Relaxed structures: R-3m KBiS2(10-11) on Fd-3m Si(100)

4 cells of KBiS2(10-11) on 8 of Si(100), with [01-1-1] along [011]; the film is strained by +0.2% and −3.8% in the plane and +0.9% along its normal. The learned potential PET-MAD placed the film on the substrate, for up to three pairs of terminations. DFT then relaxed up to 6 Å on each side of the interface, with the rest of the substrate held and the rest of the film rigid, and the same atoms of each slab alone.

The interface (24 Bi, 16 H, 24 K, 48 S and 136 Si atoms), relaxed in r2SCAN+rVV10:
248
Lattice="-7.6806 0 0 -3.8403 -15.3612 0 0 0 60.48" pbc="T T F"
H -9.598 -13.702 7.577
H -5.758 -13.702 7.577
H -9.598 -9.861 7.577
H -5.758 -9.861 7.577
H -5.758 -6.021 7.577
H -1.918 -6.021 7.577
H -5.758 -2.181 7.577
H -1.918 -2.181 7.577
H -9.606 -11.671 8.727
H -5.766 -11.671 8.727
H -9.606 -7.83 8.727
H -5.766 -7.83 8.727
H -5.766 -3.99 8.727
H -1.926 -3.99 8.727
H -5.766 -0.15 8.727
H -1.926 -0.15 8.727
Si -9.601 -13.138 8.951
Si -5.761 -13.138 8.951
Si -9.601 -9.298 8.951
Si -5.761 -9.298 8.951
Si -5.761 -5.457 8.951
Si -1.92 -5.457 8.951
Si -5.761 -1.617 8.951
Si -1.92 -1.617 8.951
Si -7.682 -13.466 10.242
Si -3.842 -13.466 10.242
Si -7.682 -9.625 10.242
Si -3.842 -9.625 10.242
Si -7.682 -5.785 10.242
Si -3.842 -5.785 10.242
Si -7.682 -1.945 10.242
Si -3.842 -1.945 10.242
Si -7.68 -11.543 11.599
Si -3.84 -11.543 11.599
Si -7.68 -7.703 11.599
Si -3.84 -7.703 11.599
Si -7.68 -3.863 11.599
Si -3.84 -3.863 11.599
Si -7.68 -0.022 11.599
Si -3.84 -0.022 11.599
Si -9.601 -15.359 12.955
Si -5.761 -15.359 12.955
Si -9.601 -11.519 12.955
Si -5.761 -11.519 12.955
Si -5.761 -7.679 12.955
Si -1.921 -7.679 12.955
Si -5.761 -3.838 12.955
Si -1.921 -3.838 12.955
Si -9.601 -13.441 14.31
Si -5.76 -13.441 14.31
Si -9.601 -9.601 14.31
Si -5.76 -9.601 14.31
Si -5.76 -5.76 14.31
Si -1.92 -5.76 14.31
Si -5.76 -1.92 14.31
Si -1.92 -1.92 14.31
Si -7.681 -13.441 15.667
Si -3.84 -13.441 15.667
Si -7.681 -9.601 15.667
Si -3.84 -9.601 15.667
Si -7.681 -5.76 15.667
Si -3.84 -5.76 15.667
Si -7.681 -1.92 15.667
Si -3.84 -1.92 15.667
Si -7.681 -11.521 17.025
Si -3.84 -11.521 17.025
Si -7.681 -7.681 17.025
Si -3.84 -7.681 17.025
Si -7.681 -3.84 17.025
Si -3.84 -3.84 17.025
Si -3.84 0 17.025
Si 0 0 17.025
Si -9.601 -11.521 18.383
Si -5.76 -11.521 18.383
Si -5.76 -7.681 18.383
Si -1.92 -7.681 18.383
Si -5.76 -3.84 18.383
Si -1.92 -3.84 18.383
Si -5.76 0 18.383
Si -1.92 0 18.383
Si -9.601 -13.441 19.741
Si -5.76 -13.441 19.741
Si -9.601 -9.601 19.741
Si -5.76 -9.601 19.741
Si -5.76 -5.76 19.741
Si -1.92 -5.76 19.741
Si -5.76 -1.92 19.741
Si -1.92 -1.92 19.741
Si -7.681 -13.441 21.098
Si -3.84 -13.441 21.098
Si -7.681 -9.601 21.098
Si -3.84 -9.601 21.098
Si -7.681 -5.76 21.098
Si -3.84 -5.76 21.098
Si -7.681 -1.92 21.098
Si -3.84 -1.92 21.098
Si -7.681 -11.521 22.456
Si -3.84 -11.521 22.456
Si -7.681 -7.681 22.456
Si -3.84 -7.681 22.456
Si -7.681 -3.84 22.456
Si -3.84 -3.84 22.456
Si -3.84 0 22.456
Si 0 0 22.456
Si -9.601 -11.521 23.814
Si -5.76 -11.521 23.814
Si -5.76 -7.681 23.814
Si -1.92 -7.681 23.814
Si -5.76 -3.84 23.814
Si -1.92 -3.84 23.814
Si -5.76 0 23.814
Si -1.92 0 23.814
Si -9.601 -13.441 25.172
Si -5.76 -13.441 25.172
Si -9.601 -9.601 25.172
Si -5.76 -9.601 25.172
Si -5.76 -5.76 25.172
Si -1.92 -5.76 25.172
Si -5.76 -1.92 25.172
Si -1.92 -1.92 25.172
Si -3.841 -13.498 26.544
Si -7.679 -13.329 26.512
Si -3.848 -9.71 26.531
Si -7.672 -9.552 26.536
Si -3.846 -5.763 26.472
Si -3.834 -1.937 26.486
Si -7.682 -5.736 26.594
Si -7.683 -1.934 26.618
Si -7.731 -15.314 27.706
Si -3.985 -7.718 27.723
Si -3.793 -3.871 27.839
Si -7.651 -11.41 27.945
Si -3.787 -11.635 27.955
Si -7.689 -7.667 27.956
Si -7.67 -0.002 28
Si -7.697 -3.853 28.056
Si -2.107 -7.673 29.065
Si -5.916 -15.338 29.152
Si -9.478 -15.189 29.236
Si -5.716 -11.551 29.324
Si -5.716 -7.714 29.316
Si -5.643 -3.875 29.256
Si -9.532 -11.562 29.359
Si -2.009 -3.917 29.427
Si -2.607 -9.546 30.426
Si -2.761 -1.868 30.414
Si -5.232 -1.841 30.365
Si -6.52 -13.482 30.484
Si -5.061 -9.641 30.591
Si -2.667 -5.932 30.596
Si -5.179 -5.789 30.605
Si -8.956 -13.415 30.759
Bi -8.589 -7.854 31.858
S -6.437 -1.8 32.124
S -5.268 -13.863 32.3
S -6.268 -5.677 32.428
S -5.713 -9.729 32.614
Bi -1.369 -1.092 32.616
K -2.978 -11.29 33.233
K -9.609 -14.713 33.719
K -4.031 -7.304 33.662
K -4.597 -3.479 33.661
S -8.948 -8.454 34.497
S -2.037 -4.682 34.65
S -7.99 -12.316 34.749
S -3.261 -0.894 34.725
Bi -5.936 -13.851 35.447
Bi -6.715 -10.086 35.44
Bi -7.684 -6.171 35.489
Bi -0.93 -2.392 35.592
S -4.511 -11.501 36.303
S -11.205 -15.303 36.434
S -6.371 -3.799 36.409
S -5.4 -7.662 36.474
K -2.763 -9.034 37.156
K -3.711 -5.161 37.208
K -9.537 -12.806 37.278
K -4.734 -1.292 37.287
S -6.757 -14.139 38.022
S -7.717 -10.298 38.022
S -8.677 -6.458 38.022
S -1.957 -2.618 38.022
Bi -5.53 -11.776 38.967
Bi -6.49 -7.935 38.967
Bi -7.45 -4.095 38.967
Bi -0.73 -0.255 38.967
S -3.343 -13.255 39.917
S -4.303 -9.415 39.917
S -5.263 -5.574 39.917
S -6.223 -1.734 39.917
K -8.377 -14.583 40.742
K -9.337 -10.742 40.742
K -2.616 -6.902 40.742
K -3.576 -3.062 40.742
S -6.69 -12.073 41.566
S -7.65 -8.232 41.566
S -8.61 -4.392 41.566
S -1.889 -0.552 41.566
Bi -4.503 -13.55 42.511
Bi -5.463 -9.71 42.511
Bi -6.423 -5.869 42.511
Bi -7.383 -2.029 42.511
S -9.996 -15.029 43.461
S -3.276 -11.189 43.461
S -4.236 -7.349 43.461
S -5.196 -3.508 43.461
K -8.309 -12.517 44.286
K -9.27 -8.676 44.286
K -2.549 -4.836 44.286
K -3.509 -0.996 44.286
S -5.662 -13.847 45.11
S -6.622 -10.006 45.11
S -7.582 -6.166 45.11
S -0.862 -2.326 45.11
Bi -11.156 -15.324 46.055
Bi -4.435 -11.484 46.055
Bi -5.395 -7.644 46.055
Bi -6.356 -3.803 46.055
S -9.929 -12.963 47.005
S -3.209 -9.123 47.005
S -4.169 -5.283 47.005
S -5.129 -1.442 47.005
K -8.187 -10.452 47.785
K -2.426 -2.771 47.785
K -7.257 -14.289 47.882
K -9.178 -6.608 47.882
S -6.504 -7.947 48.623
S -0.743 -0.266 48.623
S -5.535 -11.774 48.788
S -7.455 -4.093 48.788
Bi -3.347 -13.203 49.62
Bi -4.227 -9.509 49.64
Bi -5.267 -5.522 49.62
Bi -6.147 -1.828 49.64
S -9.742 -10.926 50.407
S -3.982 -3.246 50.407
S -8.792 -14.723 50.776
S -3.031 -7.042 50.776
K -8.026 -8.488 51.343
K -2.265 -0.807 51.343
K -7.116 -12.155 51.628
K -1.356 -4.474 51.628
S -4.489 -13.635 52.187
S -5.326 -9.705 52.249
S -6.409 -5.954 52.187
S -7.246 -2.024 52.249
Bi -10.275 -15.108 52.883
Bi -4.514 -7.427 52.883

The strained slab of R-3m KBiS2(10-11) alone (24 Bi, 24 K and 48 S atoms), relaxed in r2SCAN+rVV10:
96
Lattice="-7.6806 0 0 -3.8403 -15.3612 0 0 0 34.56" pbc="T T F"
Bi -7.374 -8.157 6.934
Bi -1.612 -0.476 6.934
S -4.635 -13.558 7.553
S -5.472 -9.624 7.629
S -6.555 -5.878 7.553
S -7.391 -1.944 7.627
K -2.833 -11.111 8.166
K -4.753 -3.43 8.163
K -9.621 -14.778 8.466
K -3.861 -7.098 8.467
S -8.857 -8.545 9.036
S -3.096 -0.865 9.035
S -7.9 -12.339 9.398
S -2.139 -4.658 9.397
Bi -5.738 -13.755 10.165
Bi -6.619 -10.066 10.185
Bi -7.659 -6.074 10.165
Bi -0.859 -2.385 10.185
S -4.434 -11.492 11.001
S -6.355 -3.811 11
S -11.148 -15.32 11.18
S -5.388 -7.64 11.18
K -2.715 -8.98 11.916
K -4.634 -1.3 11.914
K -9.46 -12.813 12.013
K -3.7 -5.131 12.013
S -6.76 -14.143 12.79
S -7.721 -10.302 12.79
S -8.681 -6.462 12.79
S -1.96 -2.622 12.79
Bi -5.534 -11.78 13.734
Bi -6.494 -7.939 13.734
Bi -7.454 -4.099 13.734
Bi -0.733 -0.259 13.734
S -3.347 -13.259 14.685
S -4.307 -9.419 14.685
S -5.267 -5.578 14.685
S -6.227 -1.738 14.685
K -8.38 -14.586 15.509
K -9.34 -10.746 15.509
K -2.62 -6.906 15.509
K -3.58 -3.066 15.509
S -6.693 -12.076 16.334
S -7.653 -8.236 16.334
S -8.613 -4.396 16.334
S -1.893 -0.555 16.334
Bi -4.506 -13.554 17.279
Bi -5.466 -9.713 17.279
Bi -6.426 -5.873 17.279
Bi -7.386 -2.033 17.279
S -10 -15.033 18.229
S -3.279 -11.193 18.229
S -4.239 -7.353 18.229
S -5.2 -3.512 18.229
K -8.313 -12.52 19.053
K -9.273 -8.68 19.053
K -2.553 -4.84 19.053
K -3.513 -1 19.053
S -5.666 -13.851 19.877
S -6.626 -10.01 19.877
S -7.586 -6.17 19.877
S -0.865 -2.33 19.877
Bi -11.159 -15.328 20.823
Bi -4.439 -11.488 20.823
Bi -5.399 -7.647 20.823
Bi -6.359 -3.807 20.823
S -9.933 -12.967 21.773
S -3.212 -9.127 21.773
S -4.172 -5.286 21.773
S -5.132 -1.446 21.773
K -7.261 -14.293 22.649
K -8.19 -10.456 22.553
K -9.181 -6.612 22.649
K -2.43 -2.775 22.553
S -6.507 -7.951 23.39
S -0.747 -0.27 23.39
S -5.539 -11.777 23.555
S -7.459 -4.097 23.555
Bi -3.351 -13.206 24.388
Bi -4.231 -9.513 24.407
Bi -5.271 -5.526 24.388
Bi -6.151 -1.832 24.407
S -9.745 -10.93 25.175
S -3.985 -3.249 25.175
S -8.795 -14.726 25.543
S -3.035 -7.046 25.543
K -8.029 -8.491 26.11
K -2.269 -0.811 26.11
K -7.12 -12.158 26.395
K -1.359 -4.478 26.395
S -4.492 -13.639 26.954
S -5.329 -9.709 27.017
S -6.412 -5.958 26.954
S -7.249 -2.028 27.017
Bi -10.278 -15.112 27.65
Bi -4.518 -7.431 27.65
